Relaxed structures from a DFT study of an O vacancy near the interface of amorphous Al2O3 on amorphous InGaZnO4

They can include metastable forms and reference structures, such as a clean host or a free molecule. Learned potentials proposed many of the starting structures, and made any amorphous part.

A reaction's end (Al52Ga20HIn20O157Zn20, charge +1), relaxed in r2SCAN:
270
Lattice="11 0 0 0 11 0 0 0 25.6374" pbc="T T T"
O 7.583 9.476 0.263
O 0.313 9.906 0.259
Ga 8.266 3.773 0.372
In 2.582 3.929 0.522
Zn 6.892 0.253 0.595
O 5.692 7.122 0.595
Zn 3.658 0.517 0.713
Ga 5.696 5.278 1.131
O 8.954 5.349 1.097
In 3.58 7.493 1.086
O 1.401 7.697 1.131
In 9.433 9.093 1.12
O 5.944 3.243 1.179
In 10.96 6.13 1.201
O 3.842 5.367 1.336
O 3.379 9.732 1.539
O 3.129 2.199 1.626
O 9.08 2.652 1.599
Zn 10.981 2.864 1.67
O 0.453 0.959 1.764
Zn 1.516 9.613 1.855
O 5.609 0.329 2.096
O 0.927 4.44 2.192
Ga 5.822 2.079 2.559
O 9.708 7.51 2.562
O 8.891 10.525 2.603
O 6.422 5.558 2.893
Zn 8.473 5.797 2.981
O 4.394 7.696 3.084
Ga 10.471 0.282 3.159
Ga 2.907 1.994 3.424
In 4.406 9.879 3.404
Zn 8.854 2.804 3.528
O 0.493 9.692 3.523
O 1.155 6.689 3.693
O 7.177 1.928 3.797
O 4.651 2.662 3.89
Zn 5.049 4.683 4.044
Ga 1.379 4.835 3.974
Ga 10.83 7.935 3.986
O 2.989 0.303 4.077
O 9.317 4.505 4.243
Zn 2.975 7.098 4.293
In 6.126 7.358 4.311
O 6.208 9.437 4.325
O 1.694 2.955 4.361
In 7.649 10.916 4.391
O 10.098 1.466 4.492
O 3.244 5.158 4.575
O 8.005 6.91 5.045
Zn 1.735 10.134 5.021
O 3.108 8.805 5.156
Ga 5.741 2.345 5.521
O 6.229 4.146 5.548
Zn 0.11 2.806 5.631
O 10.762 8.055 5.781
O 8.955 10.116 5.801
O 0.827 4.811 5.856
In 8.305 4.976 5.971
O 6.692 0.896 6.068
O 5.149 6.777 6.114
In 2.782 3.954 6.332
O 4.135 2.243 6.55
Zn 0.352 6.443 6.726
In 8.788 8.204 6.702
O 1.017 10.66 6.752
In 9.967 0.428 7.041
In 3.994 8.239 6.975
Zn 2.773 0.836 7.098
O 9.732 2.549 7.109
O 1.488 2.458 7.163
Zn 5.663 5.324 7.378
O 9.473 6.224 7.393
O 4.244 10.334 7.379
O 1.871 7.539 7.595
O 7.458 4.428 7.811
O 7.045 8.77 7.815
Ga 0.928 9.136 7.833
In 6.404 10.805 7.798
O 3.98 4.454 7.981
O 8.398 0.362 8.48
In 8.055 2.552 8.539
Ga 4.357 2.676 8.517
O 10.201 8.892 8.454
O 6.034 1.887 8.637
In 0.261 3.049 8.77
Zn 8.571 5.514 9.028
O 3.306 1.132 9.089
O 4.247 8.262 9.101
O 10.898 0.987 9.264
O 5.933 6.043 9.276
O 1.978 9.679 9.34
Ga 3.885 10.152 9.275
Zn 2.274 7.51 9.581
O 9.49 3.836 9.656
In 6.349 8.083 9.656
Zn 1.603 0.492 9.969
O 1.67 3.881 10.032
O 5.651 10.418 9.96
Ga 10.009 7.922 10.054
O 8.338 7.061 10.22
O 4.511 3.377 10.376
Ga 4.704 5.239 10.351
O 0.481 6.898 10.366
In 9.335 0.208 10.45
Zn 5.981 1.445 10.568
O 7.916 1.777 10.662
O 3.2 6.338 10.79
Ga 2.865 2.988 11.21
O 9.723 9.337 11.256
O 2.108 1.369 11.586
In 1.191 5.306 11.615
In 9.166 3.067 11.694
O 3.461 9.318 11.78
O 5.973 8.401 11.932
O 5.435 5.869 12.028
Zn 7.501 6.358 11.981
Ga 4.255 7.47 11.957
O 5.113 1.254 12.249
Zn 5.118 10.322 12.182
O 0.012 3.587 12.329
O 10.075 1.004 12.38
O 8.132 4.655 12.489
O 2.812 4.175 12.605
Ga 0.865 1.241 12.9
Ga 9.847 8.904 13.049
O 8.335 7.744 13.315
O 0.619 8.283 13.301
Ga 2.352 9.138 13.263
Zn 4.357 4.893 13.468
O 3.306 7.336 13.5
O 0.444 5.624 13.597
Ga 5.911 2.01 13.671
O 7.776 2.181 13.688
Ga 6.689 8.483 13.751
O 1.521 10.758 13.812
O 6.312 10.262 13.976
O 5.854 3.805 14.103
Al 0.039 3.978 14.127
Al 7.699 4.052 14.085
O 0.625 2.257 14.393
O 9.566 10.062 14.453
Al 0.711 7.012 14.554
In 9.363 1.176 14.696
O 9.366 3.7 14.879
O 7.435 5.56 15.077
O 3.059 9.234 15.09
O 5.716 7.722 15.171
Al 3.712 7.519 15.305
O 5.331 1.447 15.372
O 4.206 5.687 15.412
O 10.239 7.408 15.431
Al 1.874 10.454 15.562
Al 6.221 10.947 15.606
O 2.011 6.749 15.674
O 3.058 3.353 15.769
Al 8.664 6.63 15.768
O 0.74 4.254 15.906
Al 9.816 9.097 15.923
Al 2.49 5.031 16.044
Al 5.88 5.539 16.011
Al 1.351 2.503 16.079
O 7.877 0.345 16.154
O 2.16 0.972 16.314
O 8.19 8.335 16.258
Al 4.566 2.719 16.406
O 0.418 9.735 16.387
O 10.446 1.901 16.601
Al 9.62 3.538 16.713
O 5.517 9.812 16.745
Al 6.498 8.28 16.85
O 9.346 5.402 16.912
O 5.677 4.032 16.991
H 10.201 5.721 17.302
O 6.594 6.523 17.344
O 3.952 7.715 17.288
O 7.985 2.855 17.362
Al 7.914 1.124 17.731
O 2.472 5.228 17.831
Al 4.197 9.368 17.821
O 2.704 10.166 17.767
O 4.212 1.847 17.882
O 1.506 2.615 18.052
Al 0.962 9.593 18.099
Al 2.578 1.027 18.15
Al 6.912 3.921 18.332
Al 2.733 6.899 18.298
O 10.26 3.562 18.488
O 1.342 7.929 18.536
O 6.464 0.559 18.573
Al 10.835 1.812 18.594
Al 1.121 4.322 18.639
O 6.761 8.609 18.666
O 10.194 9.109 18.658
O 0.836 0.243 18.836
O 9.282 0.82 18.791
O 0.026 5.763 18.801
Al 7.191 6.881 19.024
Al 9.354 5.022 19.295
Al 10.666 7.452 19.291
Al 5.092 1.577 19.414
O 8.895 6.817 19.364
O 4.572 9.427 19.645
Al 9.457 10.322 19.698
O 5.934 3.24 19.779
Al 6.392 10.069 19.755
O 3.341 0.876 19.925
O 3.469 6.76 19.931
O 5.984 6.414 20.268
O 0.414 1.966 20.443
O 1.806 4.309 20.351
O 7.97 10.179 20.544
Al 0.91 0.247 20.722
Al 4.85 7.801 20.722
O 5.747 0.663 20.848
O 1.94 9.732 20.797
Al 5.989 4.734 20.873
Al 3.6 10.387 20.925
O 9.769 4.69 20.985
Al 2.91 5.517 21.045
O 0.089 7.431 21.012
O 10.389 10.441 21.142
Al 1.283 3.022 21.484
O 6.161 8.805 21.471
O 4.319 4.561 21.608
Al 1.612 8.179 21.785
Al 0.061 5.772 21.866
Al 6.737 1.503 22.043
O 3.586 8.323 21.972
Al 7.589 9.555 22.147
O 1.838 6.316 22.187
O 8.317 2.317 22.318
O 7.157 4.868 22.279
Al 8.855 4.237 22.439
O 1.028 0.482 22.53
O 2.69 2.476 22.498
O 0.47 4.016 22.671
O 3.875 10.934 22.674
Al 4.129 3.383 22.929
Al 10.611 10.263 22.911
O 5.668 2.518 23.024
O 9.062 9.072 23.011
O 9.751 5.946 23.105
O 6.941 10.998 23.056
Al 2.496 0.868 23.307
O 0.755 8.866 23.287
O 5.012 6.425 23.434
Al 4.113 7.878 23.602
Al 6.56 5.776 23.717
Al 5.289 10.744 23.732
Al 9.269 7.47 23.803
Al 8.842 1.8 23.965
O 10.056 0.539 24.227
O 9.349 3.579 24.236
O 7.555 7.183 24.186
O 5.316 9.075 24.285
Al 0.139 3.942 24.37
O 4.087 3.493 24.681
O 2.811 7.982 24.74
O 2.217 0.525 24.971
Al 5.755 2.696 24.988
Al 1.046 8.378 25.03
O 5.184 0.864 25.092
O 7.52 1.948 25.149
O 6.691 4.59 25.055
O 1.018 5.162 25.24
Al 6.562 8.227 25.236
O 10.26 7.669 25.257
O 0.622 2.568 25.357
Al 0.523 0.729 25.548

A reaction's end (Al52Ga20HIn20O157Zn20, charge +1), relaxed in HSE06:
270
Lattice="11 0 0 0 11 0 0 0 25.6374" pbc="T T T"
Ga 8.293 3.818 0.341
O 7.577 9.462 0.258
O 0.277 9.896 0.254
In 2.585 3.947 0.516
Zn 6.87 0.239 0.566
O 5.683 7.125 0.563
Zn 3.649 0.53 0.712
Ga 5.683 5.286 1.129
O 8.973 5.384 1.074
In 10.97 6.124 1.141
In 3.582 7.508 1.066
O 1.399 7.692 1.103
In 9.422 9.077 1.101
O 5.918 3.245 1.183
O 3.832 5.392 1.317
O 3.369 9.726 1.526
O 3.088 2.213 1.616
O 9.078 2.706 1.58
Zn 10.985 2.874 1.604
O 0.424 0.966 1.722
Zn 1.504 9.616 1.828
O 5.574 0.342 2.055
O 0.925 4.455 2.166
O 9.726 7.514 2.531
Ga 5.836 2.071 2.553
O 8.897 10.498 2.61
O 6.412 5.582 2.883
Zn 8.473 5.806 2.951
Ga 10.467 0.288 3.129
O 4.401 7.715 3.066
Ga 2.917 1.998 3.417
In 4.406 9.889 3.376
Zn 8.85 2.807 3.514
O 0.499 9.704 3.505
O 1.174 6.696 3.682
O 7.188 1.892 3.777
O 4.663 2.65 3.881
Ga 10.847 7.94 3.949
O 2.991 0.3 4.048
Zn 5.063 4.675 4.044
Ga 1.398 4.843 3.951
O 9.26 4.52 4.238
Zn 2.991 7.102 4.276
In 6.115 7.387 4.309
O 6.21 9.458 4.277
O 10.118 1.492 4.444
O 1.714 2.968 4.352
In 7.663 10.91 4.402
O 3.255 5.158 4.568
Zn 1.738 10.13 5.008
O 7.975 6.943 5.056
O 3.114 8.805 5.152
Ga 5.728 2.337 5.526
O 6.225 4.132 5.546
Zn 0.113 2.804 5.625
O 10.74 8.056 5.737
O 0.834 4.819 5.827
O 8.952 10.144 5.835
In 8.27 5.015 5.953
O 6.679 0.889 6.063
O 5.153 6.803 6.112
In 2.776 3.951 6.312
O 4.128 2.243 6.546
Zn 0.347 6.457 6.686
In 8.796 8.215 6.692
O 1.024 10.66 6.752
In 3.986 8.25 6.965
In 9.976 0.414 7.09
Zn 2.77 0.85 7.108
O 9.745 2.516 7.127
O 1.484 2.482 7.167
Zn 5.649 5.336 7.387
O 9.468 6.239 7.365
O 4.26 10.336 7.366
O 1.869 7.555 7.592
O 7.469 4.438 7.796
O 7.075 8.788 7.833
In 6.423 10.811 7.796
O 3.972 4.445 7.948
Ga 0.95 9.153 7.851
O 8.401 0.381 8.506
In 8.059 2.568 8.541
Ga 4.364 2.688 8.515
O 10.225 8.892 8.45
O 6.043 1.906 8.639
In 0.256 3.035 8.776
Zn 8.599 5.522 9.005
O 3.315 1.141 9.087
O 4.255 8.268 9.08
Ga 3.903 10.158 9.244
O 10.92 0.979 9.276
O 5.926 6.05 9.289
O 2.006 9.691 9.343
Zn 2.28 7.502 9.578
In 6.341 8.085 9.646
O 9.49 3.832 9.659
O 5.654 10.417 9.935
Zn 1.629 0.493 9.997
O 1.629 3.892 10.05
Ga 10.018 7.94 10.059
O 8.351 7.073 10.204
O 4.485 3.401 10.368
Ga 4.716 5.255 10.388
O 0.485 6.911 10.396
In 9.35 0.233 10.463
Zn 6.006 1.405 10.558
O 7.932 1.794 10.673
O 3.215 6.358 10.801
Ga 2.845 3.014 11.203
O 9.762 9.365 11.25
O 2.102 1.398 11.61
In 1.176 5.311 11.636
In 9.152 3.083 11.716
O 3.431 9.322 11.83
O 5.44 5.889 12.048
Zn 7.541 6.378 11.981
Ga 4.245 7.487 11.979
O 5.936 8.423 11.955
O 5.195 1.25 12.271
Zn 5.08 10.326 12.251
O 10.073 0.997 12.372
O 10.992 3.589 12.358
O 8.149 4.677 12.521
O 2.81 4.195 12.595
Ga 0.845 1.241 12.909
Ga 9.82 8.942 13.049
O 8.311 7.816 13.232
Ga 2.312 9.107 13.292
O 0.563 8.283 13.39
Zn 4.357 4.897 13.472
O 3.294 7.336 13.52
O 0.463 5.615 13.612
Ga 5.971 2.044 13.682
O 7.833 2.222 13.747
Ga 6.683 8.466 13.776
O 1.501 10.751 13.814
O 6.287 10.23 14.039
O 5.885 3.836 14.1
Al 0.009 3.984 14.146
Al 7.729 4.117 14.137
O 0.532 2.224 14.422
O 9.533 10.056 14.495
Al 0.634 6.983 14.612
In 9.374 1.178 14.761
O 9.367 3.801 14.949
O 3.031 9.225 15.108
O 7.465 5.601 15.152
O 5.726 7.666 15.221
Al 3.652 7.507 15.322
O 5.328 1.469 15.36
O 4.165 5.692 15.421
O 10.18 7.313 15.529
Al 1.845 10.445 15.558
Al 6.207 10.966 15.638
O 1.971 6.745 15.696
O 3.014 3.355 15.75
O 0.708 4.24 15.91
Al 9.801 9.033 15.926
Al 5.862 5.642 15.978
Al 1.318 2.494 16.097
Al 2.439 5.026 16.05
Al 8.664 6.523 16.116
O 7.85 0.404 16.184
O 2.145 0.963 16.304
Al 4.522 2.725 16.368
O 8.196 8.319 16.36
O 0.399 9.709 16.381
O 10.422 1.941 16.648
Al 9.694 3.647 16.76
O 5.504 9.809 16.758
O 5.622 4.071 16.92
Al 6.493 8.287 16.871
O 9.226 5.318 17.26
O 3.926 7.707 17.3
O 6.622 6.516 17.407
O 8 2.89 17.497
Al 7.919 1.151 17.77
O 2.405 5.23 17.835
Al 4.18 9.359 17.826
O 2.694 10.164 17.768
O 4.22 1.873 17.87
O 1.543 2.592 18.044
Al 2.581 1.024 18.142
Al 0.943 9.606 18.091
Al 6.76 3.865 18.232
Al 2.701 6.892 18.305
O 10.403 3.61 18.52
O 1.307 7.926 18.525
O 6.45 0.582 18.584
Al 10.854 1.822 18.598
O 6.727 8.645 18.685
O 10.199 9.156 18.678
O 0.838 0.246 18.831
O 9.288 0.849 18.816
Al 1.192 4.267 18.752
Al 9.532 5.126 19.115
Al 7.217 6.98 19.065
H 7.612 4.904 19.163
O 8.937 6.866 19.304
Al 10.681 7.529 19.348
Al 5.076 1.592 19.417
O 0.238 5.762 19.387
O 5.903 3.328 19.749
O 4.552 9.431 19.651
Al 9.449 10.353 19.715
Al 6.367 10.103 19.777
O 3.362 0.871 19.908
O 3.506 6.723 19.902
O 6.027 6.407 20.274
O 0.43 1.964 20.425
O 2.014 4.123 20.358
O 7.956 10.179 20.54
Al 0.89 0.252 20.718
Al 4.841 7.794 20.719
O 1.913 9.739 20.793
O 5.763 0.721 20.852
O 9.529 4.695 20.858
Al 5.935 4.755 20.942
Al 3.567 10.377 20.915
Al 2.894 5.496 21.018
O 10.937 7.646 21.083
O 10.358 10.5 21.161
Al 1.304 2.972 21.507
O 6.146 8.82 21.456
Al 10.923 5.824 21.577
O 4.303 4.592 21.674
Al 1.544 8.198 21.789
O 1.708 6.316 22.002
O 3.557 8.294 21.956
Al 6.742 1.512 22.077
Al 7.581 9.562 22.144
O 8.312 2.319 22.33
O 7.12 4.848 22.302
Al 8.85 4.249 22.404
O 1.027 0.511 22.516
O 0.339 3.982 22.55
O 2.679 2.483 22.578
O 3.861 10.924 22.654
Al 10.594 10.282 22.913
O 5.659 2.526 23.035
Al 4.125 3.387 22.967
O 9.723 5.949 22.976
O 9.05 9.084 23.008
O 6.924 10.992 23.05
Al 2.489 0.85 23.319
O 0.764 8.918 23.3
O 5.033 6.457 23.423
Al 4.112 7.892 23.589
Al 6.561 5.779 23.732
Al 9.285 7.457 23.742
Al 5.274 10.748 23.714
Al 8.846 1.828 23.973
O 10.043 0.547 24.216
O 9.336 3.609 24.235
O 7.572 7.182 24.169
Al 0.143 3.94 24.282
O 5.314 9.084 24.27
O 4.105 3.518 24.706
O 2.805 7.97 24.719
O 2.2 0.492 24.972
Al 5.759 2.697 25.004
Al 1.038 8.385 25.019
O 5.166 0.867 25.069
O 7.513 1.946 25.142
O 6.697 4.606 25.079
O 1.031 5.128 25.189
O 10.271 7.649 25.204
Al 6.564 8.222 25.208
O 0.601 2.56 25.288
Al 0.503 0.727 25.523

A reaction's end (Al52Ga20HIn20O157Zn20, charge +1), relaxed in HSE06:
270
Lattice="11 0 0 0 11 0 0 0 25.6374" pbc="T T T"
O 0.292 9.895 0.239
Ga 8.273 3.782 0.347
O 7.581 9.463 0.26
In 2.593 3.937 0.515
Zn 6.864 0.238 0.56
O 5.677 7.127 0.559
Zn 3.653 0.529 0.698
Ga 5.687 5.288 1.116
O 8.966 5.356 1.064
In 3.579 7.508 1.066
O 1.401 7.689 1.105
In 9.425 9.08 1.113
O 5.935 3.246 1.17
In 10.966 6.122 1.179
O 3.837 5.386 1.305
O 3.371 9.731 1.523
O 3.1 2.211 1.618
O 9.074 2.681 1.59
Zn 10.983 2.854 1.64
O 0.435 0.943 1.732
Zn 1.506 9.619 1.826
O 5.575 0.345 2.052
O 0.912 4.441 2.194
Ga 5.836 2.075 2.547
O 9.721 7.502 2.54
O 8.9 10.488 2.624
O 6.407 5.585 2.876
Zn 8.461 5.79 2.937
Ga 10.47 0.278 3.14
O 4.398 7.717 3.067
Ga 2.922 1.994 3.419
In 4.409 9.893 3.371
Zn 8.845 2.803 3.522
O 0.501 9.693 3.509
O 1.17 6.691 3.684
O 7.178 1.892 3.786
O 4.666 2.654 3.877
Zn 5.06 4.678 4.042
Ga 1.394 4.837 3.966
Ga 10.843 7.934 3.958
O 2.994 0.297 4.053
O 9.25 4.523 4.235
Zn 2.987 7.103 4.279
In 6.114 7.391 4.31
O 6.211 9.462 4.277
O 10.119 1.495 4.438
O 1.726 2.96 4.367
In 7.667 10.912 4.417
O 3.253 5.16 4.571
Zn 1.741 10.124 5.011
O 7.972 6.953 5.065
O 3.116 8.801 5.16
Ga 5.74 2.339 5.52
O 6.226 4.138 5.542
Zn 0.121 2.78 5.635
O 10.744 8.054 5.747
O 0.831 4.81 5.836
O 8.959 10.144 5.845
In 8.268 5.024 5.951
O 6.694 0.897 6.079
O 5.157 6.803 6.113
In 2.78 3.944 6.311
O 4.139 2.24 6.543
Zn 0.349 6.452 6.694
In 8.795 8.216 6.698
O 1.03 10.656 6.758
In 3.995 8.25 6.97
In 9.981 0.392 7.128
Zn 2.781 0.846 7.104
O 9.757 2.493 7.136
O 1.493 2.473 7.171
Zn 5.651 5.331 7.384
O 9.467 6.244 7.369
O 4.272 10.338 7.37
O 1.875 7.548 7.597
O 7.475 4.435 7.79
O 7.078 8.796 7.845
Ga 0.957 9.145 7.85
In 6.426 10.819 7.814
O 3.974 4.444 7.945
O 8.402 0.374 8.533
In 8.068 2.564 8.534
Ga 4.366 2.687 8.512
O 10.23 8.901 8.455
O 6.05 1.913 8.645
In 0.269 3.031 8.78
Zn 8.594 5.524 9.005
O 3.314 1.143 9.082
O 4.266 8.275 9.083
Ga 3.908 10.165 9.246
O 10.914 0.98 9.306
O 5.931 6.044 9.286
O 2.013 9.689 9.344
O 9.497 3.835 9.641
Zn 2.285 7.51 9.584
In 6.348 8.077 9.649
Zn 1.632 0.488 9.998
O 1.641 3.892 10.049
O 5.643 10.442 9.96
Ga 10.019 7.946 10.062
O 8.357 7.071 10.213
O 4.49 3.4 10.365
Ga 4.718 5.253 10.387
O 0.488 6.92 10.399
In 9.348 0.241 10.501
Zn 6.004 1.451 10.575
O 7.941 1.801 10.684
O 3.221 6.362 10.798
Ga 2.851 3.01 11.209
O 9.754 9.364 11.266
O 2.101 1.393 11.608
In 1.189 5.323 11.638
In 9.172 3.109 11.688
O 3.445 9.316 11.836
O 5.957 8.416 11.924
O 5.443 5.886 12.046
Zn 7.523 6.375 11.988
Ga 4.253 7.486 11.979
Zn 5.087 10.346 12.201
O 5.138 1.28 12.261
O 10.987 3.639 12.341
O 10.088 1.028 12.433
O 8.116 4.657 12.495
O 2.823 4.204 12.588
Ga 0.886 1.229 12.944
Ga 9.844 8.912 13.059
O 8.318 7.79 13.274
Ga 2.34 9.115 13.309
O 0.601 8.279 13.365
Zn 4.356 4.915 13.48
O 3.313 7.322 13.525
O 0.49 5.622 13.636
Ga 5.906 2.035 13.698
O 7.765 2.195 13.717
Ga 6.678 8.501 13.746
O 1.525 10.747 13.85
O 6.292 10.271 13.986
O 5.858 3.829 14.143
Al 0.047 3.985 14.143
Al 7.712 4.058 14.097
O 0.69 2.304 14.391
O 9.564 10.063 14.469
Al 0.687 7.003 14.613
In 9.333 1.17 14.701
O 9.378 3.699 14.889
O 7.454 5.561 15.084
O 3.052 9.216 15.117
O 5.718 7.73 15.168
Al 3.716 7.508 15.323
O 5.317 1.454 15.384
O 4.209 5.686 15.439
O 10.198 7.373 15.476
Al 1.877 10.439 15.601
Al 6.204 10.952 15.614
O 2.01 6.746 15.711
O 3.058 3.358 15.794
Al 8.612 6.624 15.891
Al 9.811 9.082 15.924
O 0.731 4.252 15.953
Al 5.891 5.499 15.998
Al 1.358 2.503 16.089
Al 2.486 5.029 16.07
O 7.856 0.357 16.153
O 2.16 0.968 16.329
O 8.18 8.362 16.283
Al 4.559 2.716 16.43
O 0.412 9.71 16.401
O 10.445 1.885 16.581
Al 9.636 3.521 16.718
O 5.505 9.813 16.749
Al 6.477 8.278 16.843
O 5.681 4.021 17.011
O 9.34 5.371 16.967
H 10.205 5.687 17.327
O 6.664 6.51 17.304
O 3.972 7.703 17.304
O 7.994 2.846 17.377
Al 7.91 1.116 17.735
Al 4.193 9.361 17.825
O 2.694 10.149 17.755
O 4.207 1.839 17.9
O 2.478 5.218 17.853
O 1.504 2.599 18.06
Al 0.956 9.575 18.112
Al 2.574 1.013 18.161
Al 6.919 3.906 18.347
Al 2.737 6.891 18.302
O 10.268 3.542 18.494
O 1.345 7.913 18.546
O 6.462 0.545 18.576
Al 10.84 1.798 18.595
Al 1.117 4.309 18.639
O 6.72 8.58 18.663
O 10.203 9.094 18.675
O 0.835 0.229 18.839
O 9.287 0.804 18.778
O 0.027 5.749 18.808
Al 7.19 6.867 19.016
Al 9.353 5.012 19.283
O 8.894 6.807 19.348
Al 10.666 7.436 19.294
Al 5.093 1.557 19.422
O 4.56 9.419 19.642
Al 9.462 10.315 19.694
O 5.939 3.227 19.79
Al 6.382 10.051 19.757
O 3.341 0.844 19.927
O 3.475 6.752 19.933
O 5.984 6.399 20.258
O 0.421 1.955 20.442
O 1.804 4.301 20.352
O 7.971 10.152 20.52
Al 0.905 0.238 20.722
Al 4.853 7.792 20.712
O 5.759 0.658 20.849
O 1.915 9.713 20.79
Al 5.983 4.725 20.876
Al 3.578 10.347 20.928
O 9.759 4.686 20.977
Al 2.908 5.51 21.04
O 0.075 7.417 21.013
O 10.376 10.45 21.144
Al 1.283 3.015 21.479
O 6.158 8.81 21.451
O 4.312 4.552 21.608
Al 1.595 8.167 21.778
Al 0.056 5.76 21.854
Al 6.74 1.509 22.034
O 3.584 8.341 21.953
Al 7.589 9.556 22.13
O 1.834 6.315 22.172
O 8.313 2.322 22.31
O 7.151 4.867 22.278
Al 8.85 4.241 22.433
O 1.027 0.466 22.525
O 2.683 2.469 22.499
O 0.468 4.013 22.659
O 3.867 10.93 22.66
Al 4.125 3.37 22.923
Al 10.603 10.256 22.905
O 6.949 -0.001 23.04
O 5.665 2.516 23.015
O 9.055 9.064 22.997
O 9.748 5.939 23.094
Al 2.491 0.859 23.299
O 0.742 8.856 23.276
O 5.018 6.449 23.397
Al 4.113 7.894 23.584
Al 6.551 5.781 23.708
Al 5.29 10.752 23.699
Al 9.27 7.465 23.789
Al 8.836 1.801 23.951
O 10.044 0.534 24.206
O 9.345 3.578 24.221
O 7.555 7.182 24.17
O 5.322 9.086 24.261
Al 0.136 3.928 24.355
O 4.088 3.493 24.671
O 2.812 7.99 24.723
O 2.207 0.518 24.959
Al 5.756 2.698 24.978
Al 1.039 8.374 25.017
O 5.18 0.865 25.063
O 7.517 1.953 25.135
O 6.684 4.599 25.051
O 1.022 5.129 25.239
O 10.257 7.663 25.242
Al 6.56 8.228 25.21
O 0.6 2.55 25.332
Al 0.51 0.719 25.524
